Relaxed point defects in In2O3 (R-3c)

Each is one defect in a periodic cell, named by the atoms that it adds and removes. Nearby atoms may have rearranged, and its site needn't be the most stable one. Unless it was free, the lattice is the bulk crystal's, which may come from another functional.

One O vacancy (In24O35, charge +2), loosely relaxed in r2SCAN:
59
Lattice="-2.7537 7.9493 -4.854 -5.5075 6.3595 4.854 5.5075 6.3595 4.854" pbc="T T T"
O -1.6 9.468 -3.555
In -2.891 7.933 -2.882
O -0.826 4.586 -1.174
O -3.487 9.3 -1.233
O -0.81 11.278 -1.224
In -2.763 11.122 -0.376
In 0.111 6.185 -0.227
In -5.492 12.714 0.348
In -0.034 12.696 0.334
In 0.008 3.107 0.388
In -2.88 7.948 0.465
O -1.615 6.392 1.141
O 0.781 7.759 1.143
O -1.903 9.673 1.143
O -1.928 2.982 1.246
O -4.783 7.784 1.22
O -4.381 11.091 1.196
O 1.135 11.165 1.234
O -1.968 12.523 1.192
O 0.714 14.476 1.22
O 0.797 4.867 1.298
O -7.401 12.581 1.291
O -4.715 14.489 1.268
In -2.748 4.764 2.069
In 0.018 9.544 2.062
In -5.544 9.553 2.113
In -2.734 14.301 2.068
In -2.749 11.113 2.749
In -5.385 16.053 2.656
In -0.005 6.367 2.814
In 2.749 11.134 2.802
In -0.017 15.915 2.799
O -1.137 4.776 3.638
O -3.561 6.189 3.623
O 1.934 6.183 3.634
O -0.818 8.134 3.62
O 1.631 9.532 3.622
O -0.805 10.964 3.598
O -3.591 12.886 3.635
O -1.128 14.312 3.637
O -3.581 15.727 3.647
O 4.698 8.106 3.691
O -3.887 9.538 3.652
O 2.031 12.957 3.664
O -0.818 17.675 3.662
O -3.873 19.073 3.654
In -2.747 7.943 4.472
In 2.733 7.952 4.515
In -0.007 12.718 4.48
In -2.746 17.501 4.539
In 0.014 9.562 5.176
In -2.743 14.324 5.201
O -1.948 9.427 5.987
O 0.838 11.336 6.033
O 1.097 7.974 6.075
O -1.637 12.729 6.053
O -1.959 16.092 6.085
In -2.74 11.174 6.935
In -0.008 12.71 7.623

One In vacancy (In23O36, charge -3), loosely relaxed in r2SCAN:
59
Lattice="-2.7537 7.9493 -4.854 -5.5075 6.3595 4.854 5.5075 6.3595 4.854" pbc="T T T"
In -2.748 7.942 -2.569
O -0.987 7.958 -1.355
O -3.638 9.456 -1.352
O -0.814 4.579 -1.229
O -0.811 11.297 -1.214
O -3.848 12.642 -1.161
In -0.138 6.411 -0.299
In -2.746 10.968 -0.274
In -0.019 3.175 0.36
In -5.5 12.726 0.354
In 0.004 12.7 0.367
O -1.993 3.036 1.147
O 1.116 11.06 1.136
O -4.641 14.514 1.137
O 1.112 1.57 1.182
O 0.842 4.919 1.203
O 0.856 7.765 1.232
O -7.453 12.555 1.184
O -1.933 12.59 1.208
O 0.827 14.474 1.193
O -1.539 6.296 1.303
O -4.789 7.736 1.301
O -1.947 9.836 1.33
O -4.405 11.168 1.257
In -0.063 9.502 2.039
In -2.736 4.823 2.066
In 2.744 4.764 2.082
In -5.447 9.518 2.065
In -2.758 14.31 2.078
In 2.759 11.076 2.729
In -5.486 15.911 2.723
In -0.021 15.927 2.737
In -0.02 6.312 2.792
In -2.719 11.165 2.818
O 1.904 12.766 3.496
O 1.925 6.169 3.648
O 1.621 9.489 3.592
O -3.62 12.909 3.645
O -1.119 14.311 3.628
O -3.538 15.745 3.606
O -0.831 17.684 3.619
O -3.578 6.167 3.666
O -0.799 8.122 3.668
O 4.667 8.129 3.664
O -3.875 9.573 3.686
O -0.763 11.026 3.684
In 2.743 7.93 4.502
In -2.765 7.954 4.453
In -2.742 17.506 4.496
In 0.149 12.818 4.562
In 0.007 9.571 5.163
In -2.749 14.29 5.18
O -1.931 9.375 6.048
O -1.912 16.063 6.036
O 1.105 7.962 6.053
O 0.815 11.275 6.1
O -1.667 12.693 6.059
In -0.007 12.736 7.628
O -1.129 11.135 8.483

One In vacancy (In23O36, charge -2, atomic moments summing to 0.8 μB), loosely relaxed in r2SCAN:
59
Lattice="-2.7537 7.9493 -4.854 -5.5075 6.3595 4.854 5.5075 6.3595 4.854" pbc="T T T"
In -2.747 7.948 -2.579
O -0.997 7.967 -1.341
O -3.642 9.447 -1.341
O -0.81 4.587 -1.219
O -0.817 11.3 -1.212
O -3.856 12.664 -1.174
In -0.116 6.42 -0.319
In -2.763 10.986 -0.308
In -0.016 3.176 0.361
In -5.506 12.729 0.355
In 0.008 12.701 0.365
O -4.641 14.511 1.141
O 1.112 1.575 1.185
O -1.985 3.032 1.156
O 0.828 4.938 1.206
O 0.853 7.761 1.234
O 1.116 11.067 1.151
O -4.393 11.166 1.249
O -1.935 12.549 1.209
O -7.454 12.557 1.189
O 0.83 14.471 1.196
O -1.539 6.281 1.29
O -4.799 7.751 1.279
O -1.937 9.818 1.312
In -2.751 4.801 2.071
In 2.745 4.769 2.085
In -5.463 9.541 2.073
In -0.029 9.502 2.056
In -2.757 14.301 2.077
In 2.765 11.083 2.737
In -5.484 15.915 2.726
In -0.025 15.917 2.74
In -0.008 6.326 2.805
In -2.738 11.163 2.827
O 1.909 12.776 3.514
O 1.628 9.496 3.607
O -3.612 12.91 3.648
O -1.122 14.299 3.625
O -3.538 15.742 3.61
O -0.829 17.68 3.623
O -3.574 6.173 3.651
O 1.933 6.169 3.65
O -0.806 8.125 3.657
O 4.677 8.13 3.652
O -3.877 9.566 3.675
O -0.778 11.005 3.666
In 2.752 7.931 4.506
In -2.766 7.954 4.466
In 0.129 12.793 4.537
In -2.743 17.503 4.5
In 0.005 9.561 5.172
In -2.747 14.299 5.181
O -1.936 9.382 6.047
O -1.914 16.066 6.042
O 1.105 7.95 6.051
O 0.807 11.285 6.092
O -1.646 12.703 6.056
In -0.006 12.727 7.64
O -1.131 11.131 8.481

One interstitial O atom (In24O37, charge -2), loosely relaxed in r2SCAN:
61
Lattice="-2.7537 7.9493 -4.854 -5.5075 6.3595 4.854 5.5075 6.3595 4.854" pbc="T T T"
In -2.809 7.918 -2.799
In -0.056 9.488 -2.08
O -0.854 11.267 -1.267
O -0.849 4.578 -1.248
O -1.151 7.869 -1.233
O -3.572 9.349 -1.234
O -6.055 11.362 -1.014
In -2.778 11.144 -0.355
In 0.001 6.321 -0.286
In 0.023 12.682 0.244
In -0.061 3.161 0.322
In -2.734 7.913 0.344
In -5.496 12.749 0.442
O -1.944 9.73 1.122
O 1.059 1.564 1.193
O -2.018 2.957 1.171
O 0.771 4.885 1.215
O -1.637 6.325 1.21
O -4.682 7.763 1.195
O 1.124 11.11 1.152
O -7.488 12.539 1.163
O -1.895 12.532 1.22
O -4.721 14.505 1.228
O 0.738 14.485 1.202
O 0.832 7.706 1.294
O -4.354 11.133 1.255
In -0.008 9.544 2.014
In -2.708 14.425 2.023
In -2.728 4.761 2.133
In -5.496 9.531 2.057
O -2.028 16.521 2.246
In 2.745 11.119 2.667
In -2.719 11.128 2.761
In -0.021 15.923 2.811
In 0.096 6.457 2.987
O 2.203 6.07 3.405
O -1.069 8.228 3.375
O -3.612 6.171 3.649
O 4.691 8.087 3.601
O 1.648 9.535 3.578
O -3.914 9.561 3.636
O -0.799 10.912 3.643
O -3.583 12.854 3.633
O 1.93 12.875 3.6
O -1.115 14.266 3.632
O -3.812 18.965 3.571
O -1.065 4.835 3.665
O -3.805 15.564 3.848
In -2.651 17.343 4.256
In 2.729 7.879 4.418
In -2.805 7.945 4.47
In 0.021 12.666 4.474
O 0.721 7.3 4.984
In 0.049 9.392 5.209
In -2.768 14.24 5.199
O -1.964 9.289 6.012
O 0.866 11.287 6.019
O -1.596 12.659 5.991
O -1.906 16.04 5.994
In -2.746 11.039 6.806
In -0.016 12.656 7.58

One interstitial O atom (In24O37, charge -1, atomic moments summing to 0.9 μB), loosely relaxed in r2SCAN:
61
Lattice="-2.7537 7.9493 -4.854 -5.5075 6.3595 4.854 5.5075 6.3595 4.854" pbc="T T T"
In -2.784 7.918 -2.801
In -0.041 9.5 -2.089
O -0.839 11.273 -1.251
O -0.841 4.572 -1.237
O -1.141 7.887 -1.234
O -3.557 9.349 -1.232
In -2.765 11.133 -0.352
In -0.002 6.326 -0.32
In -0.034 3.162 0.326
In -2.742 7.913 0.336
In -0.001 12.702 0.276
In -5.504 12.731 0.397
O -1.949 9.71 1.149
O 1.079 1.565 1.193
O -1.992 2.958 1.173
O 0.779 4.902 1.209
O -1.636 6.325 1.211
O 0.816 7.725 1.25
O -4.688 7.761 1.188
O -4.372 11.124 1.229
O 1.126 11.122 1.159
O -7.478 12.528 1.174
O -1.916 12.516 1.221
O -4.719 14.486 1.223
O 0.766 14.484 1.199
In -0.006 9.544 2.004
In -2.752 4.745 2.096
In -5.499 9.525 2.058
In -2.747 14.348 2.085
O -1.951 16.481 2.081
In 2.745 11.117 2.705
In -2.735 11.112 2.758
In 0.014 15.898 2.804
In 0.039 6.406 2.873
O 2.089 6.104 3.455
O -0.979 8.194 3.453
O -3.595 6.164 3.633
O 4.711 8.086 3.603
O -3.901 9.545 3.63
O 1.641 9.52 3.585
O -0.8 10.929 3.613
O -3.574 12.853 3.64
O 1.931 12.879 3.604
O -1.12 14.282 3.634
O -3.842 18.999 3.584
O -1.095 4.798 3.651
O -3.732 15.607 3.793
O -0.667 17.693 3.778
In 2.773 7.904 4.421
In -2.711 17.393 4.372
In -2.794 7.934 4.476
In 0.009 12.682 4.475
In 0.009 9.449 5.146
O 0.816 7.323 5.155
In -2.764 14.252 5.216
O -1.964 9.307 6.014
O 0.845 11.292 6.007
O -1.612 12.666 6.014
O -1.923 16.04 6.029
In -2.752 11.057 6.843
In -0.004 12.663 7.578

One interstitial In atom (In25O36, charge +3), loosely relaxed in r2SCAN:
61
Lattice="-2.7537 7.9493 -4.854 -5.5075 6.3595 4.854 5.5075 6.3595 4.854" pbc="T T T"
O -1.661 9.524 -3.611
In -2.728 7.948 -2.668
In -0.023 9.539 -2.072
O -0.835 4.525 -1.153
O -0.803 11.332 -1.178
O -1.094 7.965 -1.127
O -3.542 9.324 -1.087
O -3.883 12.729 -1.117
In -0.048 6.323 -0.32
In -2.746 11.124 -0.322
In 0.05 3.219 0.436
In -5.519 12.719 0.438
In 0.034 12.684 0.411
In -2.756 7.94 0.453
O -4.381 11.114 1.231
O -1.914 12.524 1.2
O -4.721 14.52 1.201
O 0.837 5.015 1.268
O -1.607 6.358 1.277
O -4.738 7.755 1.289
O 0.959 7.839 1.261
O -1.955 9.718 1.28
O 1.153 11.09 1.289
O -7.46 12.512 1.294
O 0.797 14.379 1.449
O -1.647 16.017 1.419
O -1.801 3.016 1.492
In -2.76 14.306 1.845
In 2.758 4.713 2.116
In -5.459 9.569 2.128
In -0.055 9.562 2.118
In -2.761 4.772 2.171
In 2.75 7.947 2.486
In -0.051 6.325 2.841
In -2.75 11.125 2.798
In 2.75 11.182 2.854
In 0.005 15.898 3.123
O -3.706 12.882 3.477
O -1.106 14.185 3.546
O -3.549 15.821 3.521
O -3.556 6.177 3.69
O 1.951 6.356 3.722
O -0.771 8.139 3.678
O 4.546 8.057 3.706
O 1.774 9.447 3.714
O -3.903 9.538 3.691
O -0.803 10.957 3.697
O -3.909 19.112 3.681
O 1.974 12.891 3.762
O -0.844 17.68 3.769
In -2.755 7.956 4.516
In 0.033 12.706 4.566
In -2.791 17.517 4.56
In -2.814 14.293 4.724
In 2.82 7.96 5.102
In -0.03 9.548 5.253
O -1.972 9.364 6.061
O 0.801 11.298 6.125
O -1.775 12.81 6.11
O -1.954 15.897 6.103
In 0.051 12.691 7.703

One interstitial In atom (In25O36, charge +1), loosely relaxed in r2SCAN:
61
Lattice="-2.7537 7.9493 -4.854 -5.5075 6.3595 4.854 5.5075 6.3595 4.854" pbc="T T T"
O -1.656 9.518 -3.616
In -2.728 7.948 -2.666
In -0.024 9.537 -2.072
O -0.839 4.524 -1.151
O -0.804 11.325 -1.179
O -1.099 7.971 -1.122
O -3.539 9.321 -1.087
O -3.883 12.729 -1.112
In -0.056 6.322 -0.323
In -2.748 11.122 -0.328
In 0.052 3.215 0.436
In -5.518 12.724 0.441
In 0.029 12.677 0.421
In -2.757 7.94 0.457
O -4.381 11.114 1.22
O -1.922 12.515 1.198
O -4.724 14.524 1.199
O 0.841 5.014 1.263
O -1.614 6.353 1.281
O -4.741 7.762 1.28
O 0.936 7.822 1.256
O -1.959 9.717 1.276
O 1.152 11.084 1.286
O -7.459 12.519 1.295
O -1.642 16.04 1.447
O -1.781 3.007 1.516
O 0.79 14.37 1.476
In -2.757 14.314 1.841
In 2.763 4.71 2.117
In -5.46 9.577 2.122
In -0.062 9.561 2.12
In -2.759 4.762 2.169
In 2.753 7.956 2.486
In -0.049 6.319 2.846
In -2.751 11.133 2.794
In 2.745 11.185 2.855
In 0 15.895 3.13
O -3.732 12.889 3.444
O -1.114 14.166 3.521
O -3.548 15.823 3.505
O -3.549 6.18 3.69
O 1.96 6.34 3.735
O -0.768 8.134 3.688
O 4.572 8.071 3.717
O -3.894 9.544 3.687
O 1.76 9.453 3.727
O -0.811 10.952 3.699
O -3.904 19.117 3.689
O 1.977 12.893 3.766
O -0.836 17.693 3.768
In -2.752 7.957 4.513
In 0.031 12.705 4.556
In -2.784 17.514 4.551
In -2.819 14.283 4.707
In 2.823 7.954 5.121
In -0.027 9.551 5.263
O -1.973 9.362 6.059
O 0.807 11.306 6.123
O -1.764 12.806 6.098
O -1.955 15.916 6.085
In 0.06 12.693 7.703

One interstitial In atom (In25O36, charge +2, atomic moments summing to 0.8 μB), loosely relaxed in r2SCAN:
61
Lattice="-2.7537 7.9493 -4.854 -5.5075 6.3595 4.854 5.5075 6.3595 4.854" pbc="T T T"
O -1.658 9.525 -3.611
In -2.728 7.95 -2.67
In -0.024 9.537 -2.07
O -0.834 4.526 -1.154
O -0.803 11.329 -1.18
O -1.097 7.964 -1.128
O -3.54 9.324 -1.087
O -3.883 12.729 -1.115
In -0.05 6.322 -0.319
In -2.745 11.124 -0.325
In 0.048 3.217 0.433
In -5.52 12.72 0.44
In 0.035 12.686 0.411
In -2.756 7.939 0.454
O -4.38 11.115 1.228
O -1.914 12.518 1.199
O -4.723 14.521 1.2
O 0.835 5.012 1.267
O -1.61 6.357 1.279
O -4.737 7.756 1.288
O 0.95 7.833 1.261
O -1.957 9.717 1.279
O 1.151 11.092 1.289
O -7.46 12.515 1.295
O -1.647 16.023 1.427
O -1.798 3.014 1.498
O 0.798 14.383 1.45
In -2.759 14.306 1.839
In 2.758 4.712 2.115
In -5.459 9.57 2.125
In -0.055 9.562 2.118
In -2.76 4.77 2.171
In 2.753 7.948 2.486
In -0.05 6.325 2.842
In -2.749 11.126 2.798
In 2.748 11.184 2.855
In 0.003 15.899 3.13
O -3.711 12.882 3.47
O -1.108 14.181 3.542
O -3.552 15.817 3.52
O -3.553 6.178 3.691
O 1.952 6.351 3.726
O -0.772 8.139 3.682
O 4.557 8.061 3.71
O -3.899 9.54 3.689
O 1.772 9.451 3.718
O -0.804 10.956 3.696
O -3.906 19.109 3.681
O 1.973 12.895 3.761
O -0.842 17.686 3.77
In -2.754 7.957 4.514
In 0.031 12.705 4.566
In -2.79 17.513 4.559
In -2.817 14.287 4.721
In 2.818 7.962 5.104
In -0.029 9.55 5.254
O -1.972 9.361 6.061
O 0.803 11.3 6.126
O -1.773 12.805 6.106
O -1.953 15.903 6.098
In 0.052 12.691 7.706

O in place of one In atom (In23O37, charge +1, atomic moments summing to 1.7 μB), loosely relaxed in r2SCAN:
60
Lattice="-2.7537 7.9493 -4.854 -5.5075 6.3595 4.854 5.5075 6.3595 4.854" pbc="T T T"
In -2.757 7.956 -2.586
O -0.991 7.929 -1.35
O -3.62 9.469 -1.316
O -0.805 4.635 -1.165
O -0.857 11.295 -1.205
In -2.836 11.135 -0.452
In 0.012 6.427 -0.379
In -0.004 3.179 0.384
In -5.544 12.745 0.37
In 0.017 12.699 0.376
O -2.401 7.912 0.749
O 1.125 1.589 1.191
O -1.971 3.092 1.185
O 0.737 5.012 1.231
O 0.853 7.743 1.232
O -1.951 9.125 1.231
O -4.34 11.127 1.204
O 1.087 11.05 1.161
O -1.955 12.411 1.188
O -7.468 12.552 1.192
O -4.643 14.49 1.15
O 0.827 14.487 1.203
O -1.629 15.887 1.209
O -1.734 6.755 1.257
In -2.836 4.764 2.114
In 2.727 4.776 2.085
In 0.108 9.488 2.146
In -5.518 9.612 2.117
In -2.74 14.289 2.053
In -5.481 15.924 2.741
In 2.772 11.124 2.761
In -2.792 11.186 2.834
In -0.023 15.894 2.767
In 0.083 6.39 2.864
O 1.883 12.802 3.521
O -1.166 4.847 3.565
O -3.589 6.203 3.595
O 4.702 8.151 3.641
O -3.866 9.558 3.613
O -0.842 10.894 3.562
O -3.56 12.929 3.645
O -1.126 14.262 3.598
O -3.539 15.724 3.615
O -3.906 19.039 3.625
O 1.988 6.172 3.666
O -0.791 8.119 3.675
O 1.655 9.525 3.669
O -0.818 17.671 3.66
In 0.06 12.691 4.428
In -2.767 7.952 4.494
In 2.788 7.954 4.539
In -2.756 17.483 4.511
In -0.004 9.532 5.229
In -2.716 14.324 5.177
O -1.961 9.398 6.045
O -1.612 12.718 6.043
O 0.785 11.32 6.059
O 0.563 14.122 6.064
O -1.928 16.079 6.079
In -0.057 12.691 7.692

O in place of one In atom (In23O37, charge -1), loosely relaxed in r2SCAN:
60
Lattice="-2.7537 7.9493 -4.854 -5.5075 6.3595 4.854 5.5075 6.3595 4.854" pbc="T T T"
In -2.751 7.951 -2.58
O -0.985 7.955 -1.39
O -3.643 9.468 -1.373
O -0.8 4.614 -1.214
O -0.837 11.285 -1.204
In -2.798 11.037 -0.394
In -0.092 6.447 -0.343
In -0.013 3.179 0.364
In -5.518 12.723 0.355
In 0.016 12.699 0.362
O 1.083 11.041 1.136
O -4.62 14.491 1.118
O 1.123 1.586 1.171
O -1.989 3.085 1.154
O 0.778 4.965 1.215
O 0.847 7.777 1.228
O -2.007 9.355 1.221
O -4.344 11.122 1.22
O -1.936 12.409 1.212
O -7.457 12.542 1.176
O 0.814 14.479 1.186
O -1.588 6.479 1.29
O -4.801 7.774 1.267
O -2.624 8.062 1.275
In -2.766 4.829 2.075
In 2.729 4.775 2.075
In -5.492 9.545 2.079
In 0.045 9.505 2.126
In -2.739 14.269 2.052
In 2.776 11.096 2.73
In -5.47 15.917 2.71
In -0.038 15.922 2.727
In 0.017 6.352 2.816
In -2.775 11.173 2.86
O 1.884 12.777 3.472
O -1.129 4.765 3.634
O -3.587 6.174 3.632
O 1.646 9.515 3.637
O -0.808 10.958 3.601
O -3.606 12.926 3.637
O -1.124 14.285 3.597
O -3.527 15.735 3.592
O -0.826 17.683 3.623
O 1.936 6.165 3.657
O -0.793 8.135 3.662
O 4.677 8.147 3.651
O -3.87 9.568 3.651
In -2.769 7.944 4.456
In 2.765 7.937 4.513
In 0.128 12.795 4.515
In -2.751 17.499 4.487
In 0 9.56 5.198
In -2.738 14.303 5.168
O 1.105 7.936 6.041
O -1.947 9.391 6.039
O -1.654 12.699 6.036
O -1.928 16.071 6.046
O 0.812 11.31 6.06
In -0.029 12.737 7.629
O -1.14 11.124 8.468

O in place of one In atom (In23O37, charge -3), loosely relaxed in r2SCAN:
60
Lattice="-2.7537 7.9493 -4.854 -5.5075 6.3595 4.854 5.5075 6.3595 4.854" pbc="T T T"
In -2.78 7.932 -2.596
O -0.983 7.886 -1.472
O -3.65 9.437 -1.354
O -0.815 4.572 -1.251
O -0.851 11.287 -1.243
O -3.91 12.684 -1.169
In -2.838 11.058 -0.395
In -0.168 6.422 -0.294
In -0.022 3.165 0.331
In -5.557 12.74 0.368
In -0.024 12.659 0.369
O 1.094 1.557 1.142
O 1.076 11.011 1.14
O -4.667 14.512 1.109
O -1.983 3.001 1.163
O 0.85 4.887 1.184
O 0.892 7.716 1.237
O -1.881 10.125 1.231
O -4.429 11.166 1.229
O -7.503 12.528 1.159
O -1.973 12.61 1.189
O 0.796 14.439 1.193
O -1.638 15.914 1.228
O -1.516 6.18 1.293
O -4.882 7.716 1.269
O -1.908 8.607 1.408
In -5.469 9.515 2.036
In 2.735 4.745 2.075
In -2.766 4.776 2.066
In -0.012 9.424 2.112
In -2.789 14.329 2.052
In 2.755 11.06 2.716
In -5.525 15.904 2.676
In -0.041 15.897 2.743
In -0.008 6.284 2.771
In -2.771 11.226 2.846
O 1.866 12.748 3.462
O 1.923 6.145 3.65
O -3.598 6.165 3.638
O 1.64 9.494 3.628
O -3.868 9.567 3.627
O -3.657 12.937 3.631
O -1.145 14.282 3.615
O -3.576 15.735 3.587
O -0.849 17.662 3.624
O 4.65 8.123 3.654
O -0.804 10.96 3.668
O -0.7 8.044 3.787
In -2.738 7.953 4.374
In 2.739 7.904 4.517
In 0.122 12.781 4.54
In -2.774 17.478 4.488
In -0.003 9.557 5.2
In -2.742 14.266 5.166
O -1.95 9.36 6.032
O -1.685 12.651 6.033
O -1.938 16.049 6.022
O 0.802 11.272 6.091
In -0.039 12.729 7.62
O -1.147 11.113 8.477

O in place of one In atom (In23O37, charge +2, atomic moments summing to 0.8 μB), loosely relaxed in r2SCAN:
60
Lattice="-2.7537 7.9493 -4.854 -5.5075 6.3595 4.854 5.5075 6.3595 4.854" pbc="T T T"
In -2.714 7.989 -2.693
O -1.008 7.908 -1.398
O -3.588 9.451 -1.338
O -0.8 4.645 -1.164
O -0.85 11.285 -1.188
In 0.015 6.448 -0.386
In -2.828 11.145 -0.443
In 0.001 3.204 0.38
In -5.53 12.745 0.378
In 0.01 12.711 0.368
O -2.445 7.899 0.773
O -4.632 14.496 1.137
O 1.139 1.618 1.172
O -1.951 3.069 1.21
O 0.742 5.024 1.231
O -1.778 6.765 1.239
O 0.83 7.759 1.233
O -1.972 9.08 1.22
O -4.333 11.116 1.192
O 1.1 11.097 1.227
O -1.951 12.409 1.193
O -7.466 12.543 1.2
O 0.841 14.481 1.208
O -1.618 15.878 1.221
In -2.838 4.741 2.129
In 2.725 4.772 2.086
In -5.506 9.596 2.116
In -2.744 14.283 2.058
In 0.106 9.495 2.17
In -5.479 15.916 2.744
In 2.808 11.099 2.756
In -2.804 11.192 2.83
In -0.028 15.87 2.778
In 0.086 6.386 2.865
O 1.808 12.826 3.445
O -1.16 4.838 3.562
O -3.589 6.197 3.602
O 4.707 8.161 3.645
O -3.859 9.553 3.599
O -0.856 10.888 3.571
O -1.133 14.257 3.607
O -3.547 15.73 3.63
O -3.903 19.037 3.63
O 1.995 6.179 3.667
O -0.779 8.121 3.677
O 1.668 9.55 3.688
O -3.556 12.936 3.65
O -0.806 17.66 3.669
In -2.756 7.955 4.485
In 2.795 7.958 4.543
In -0.026 12.661 4.468
In -2.748 17.488 4.507
In -2.73 14.331 5.188
In 0.002 9.517 5.251
O 0.799 11.321 6.042
O 0.56 14.116 6.034
O -1.958 9.397 6.051
O -1.62 12.73 6.064
O -1.923 16.081 6.076
In -0.054 12.701 7.698

O in place of one In atom (In23O37, charge -2, atomic moments summing to 0.9 μB), loosely relaxed in r2SCAN:
60
Lattice="-2.7537 7.9493 -4.854 -5.5075 6.3595 4.854 5.5075 6.3595 4.854" pbc="T T T"
In -2.754 7.949 -2.58
O -0.988 7.942 -1.393
O -3.636 9.464 -1.363
O -0.793 4.58 -1.244
O -0.828 11.277 -1.208
O -3.883 12.693 -1.175
In -2.797 11.052 -0.387
In -0.143 6.417 -0.315
In -0.014 3.167 0.355
In -5.518 12.722 0.353
In 0.004 12.696 0.361
O 1.097 11.055 1.137
O -4.628 14.499 1.107
O 1.121 1.567 1.16
O -1.985 3.026 1.158
O 0.844 4.913 1.193
O 0.837 7.781 1.223
O -1.922 9.713 1.248
O -4.363 11.13 1.229
O -7.458 12.541 1.174
O -1.938 12.469 1.22
O 0.812 14.462 1.194
O -1.524 6.244 1.275
O -4.884 7.728 1.271
O -2.54 8.433 1.326
In -2.76 4.8 2.055
In 2.735 4.752 2.08
In -5.483 9.521 2.056
In 0.073 9.515 2.137
In -2.752 14.283 2.05
In 2.789 11.096 2.729
In -5.481 15.903 2.693
In -0.033 15.906 2.734
In -0.014 6.315 2.769
In -2.77 11.198 2.871
O 1.878 12.771 3.467
O -3.589 6.162 3.633
O 1.659 9.522 3.646
O -3.867 9.568 3.642
O -0.797 10.976 3.632
O -3.642 12.934 3.632
O -1.136 14.283 3.599
O -3.538 15.737 3.586
O -0.83 17.668 3.621
O 1.911 6.16 3.656
O -0.776 8.134 3.653
O 4.668 8.13 3.663
In -2.762 7.942 4.412
In 2.755 7.919 4.513
In 0.126 12.792 4.533
In -2.752 17.491 4.487
In -0.005 9.552 5.197
In -2.752 14.285 5.167
O 1.105 7.938 6.045
O -1.944 9.366 6.032
O -1.693 12.669 6.03
O -1.941 16.06 6.036
O 0.798 11.28 6.077
In -0.035 12.728 7.622
O -1.143 11.12 8.475

In in place of one O atom (In25O35, charge +3), loosely relaxed in r2SCAN:
60
Lattice="-2.7537 7.9493 -4.854 -5.5075 6.3595 4.854 5.5075 6.3595 4.854" pbc="T T T"
O -1.602 9.477 -3.624
In -2.876 7.986 -2.841
In -0.008 9.586 -2.065
O -0.812 4.741 -1.197
O -3.533 9.365 -1.207
O -0.779 11.29 -1.156
In -2.725 11.137 -0.347
In -5.551 12.69 -0.134
In 0.117 6.29 0.178
In 0.026 3.126 0.353
In -2.873 7.972 0.423
In -0.009 12.712 0.377
O -4.643 14.344 1.086
O -1.918 2.988 1.161
O -4.796 7.828 1.168
O -1.964 9.708 1.193
O 1.14 11.152 1.232
O -1.975 12.527 1.212
O -7.334 12.631 1.206
O 0.75 14.501 1.219
O -1.641 6.489 1.302
O -4.564 11.333 1.292
O 0.799 4.808 1.413
O 0.928 7.78 1.406
In -2.759 4.776 1.819
In 2.79 4.774 2.128
In -5.537 9.571 2.092
In -0.007 9.553 2.104
In -2.687 14.342 2.057
In -5.615 13.011 2.534
In -0.005 15.921 2.746
In -2.731 11.128 2.783
In 2.707 11.117 2.785
In -0.006 6.379 3.065
O -0.944 17.667 3.445
O -1.112 4.658 3.483
O -3.543 6.266 3.463
O 4.69 8.158 3.631
O -3.903 9.572 3.63
O -0.813 10.964 3.618
O 2.026 12.962 3.641
O -1.133 14.329 3.624
O -3.587 15.671 3.631
O 1.955 6.153 3.7
O -0.841 8.171 3.681
O 1.618 9.571 3.671
O -3.637 12.852 3.665
O -3.851 19.106 3.668
In -2.777 7.978 4.486
In 2.741 7.965 4.47
In -0.016 12.737 4.453
In -2.808 17.463 4.477
In -0.022 9.566 5.224
In -2.704 14.351 5.222
O 1.116 7.966 6.024
O 0.796 11.37 5.983
O -1.659 12.711 6.045
O -1.959 9.337 6.092
O -1.943 16.154 6.057
In -0.026 12.742 7.583

In in place of one O atom (In25O35, charge +5), loosely relaxed in r2SCAN:
60
Lattice="-2.7537 7.9493 -4.854 -5.5075 6.3595 4.854 5.5075 6.3595 4.854" pbc="T T T"
O -1.584 9.557 -3.471
In -2.883 7.931 -3.285
In 0.144 9.687 -1.93
O -3.483 9.435 -1.526
O -0.76 4.61 -1.244
O -0.825 11.326 -1.212
In -2.775 11.147 -0.436
In 0.144 6.213 -0.269
In -2.878 7.939 -0.274
In 0.016 3.126 0.331
In -5.428 12.671 0.308
In -0.026 12.7 0.315
O -1.752 6.486 0.978
O -1.873 9.462 0.984
O -1.941 2.995 1.108
O -4.52 7.844 1.138
O 1.169 11.14 1.118
O 0.682 14.522 1.091
O 0.824 4.867 1.239
O 0.788 7.727 1.151
O -4.309 11.06 1.16
O -1.969 12.508 1.162
O -7.343 12.57 1.168
O -4.778 14.383 1.481
In -2.716 4.727 1.977
In -5.522 9.556 2.033
In 0.092 9.571 1.973
In -2.709 14.306 2.076
In -2.699 7.966 2.331
In 2.798 11.111 2.703
In -2.745 11.193 2.735
In -0.041 15.921 2.676
In 0.104 6.337 2.805
O 1.87 12.915 3.298
O -0.812 10.877 3.532
O -1.141 4.821 3.568
O 2.008 6.18 3.565
O -3.493 6.36 3.566
O -0.943 8.044 3.576
O -3.697 9.437 3.594
O 1.624 9.533 3.553
O -1.075 14.321 3.61
O -0.771 17.716 3.575
O -3.525 12.894 3.667
O -3.5 15.699 3.675
In 2.766 7.972 4.398
In -0.033 12.669 4.383
In -2.693 17.51 4.455
In -2.672 7.904 4.955
In 0.068 9.588 5.149
In -2.707 14.318 5.202
O 1.075 7.946 5.979
O 0.876 11.387 5.963
O -1.562 12.73 6.003
O -1.911 16.094 6.037
O -1.806 9.392 6.173
In -2.697 11.174 6.905
In -0.001 12.687 7.551
O -1.077 11.157 8.5
O -0.718 14.481 8.468
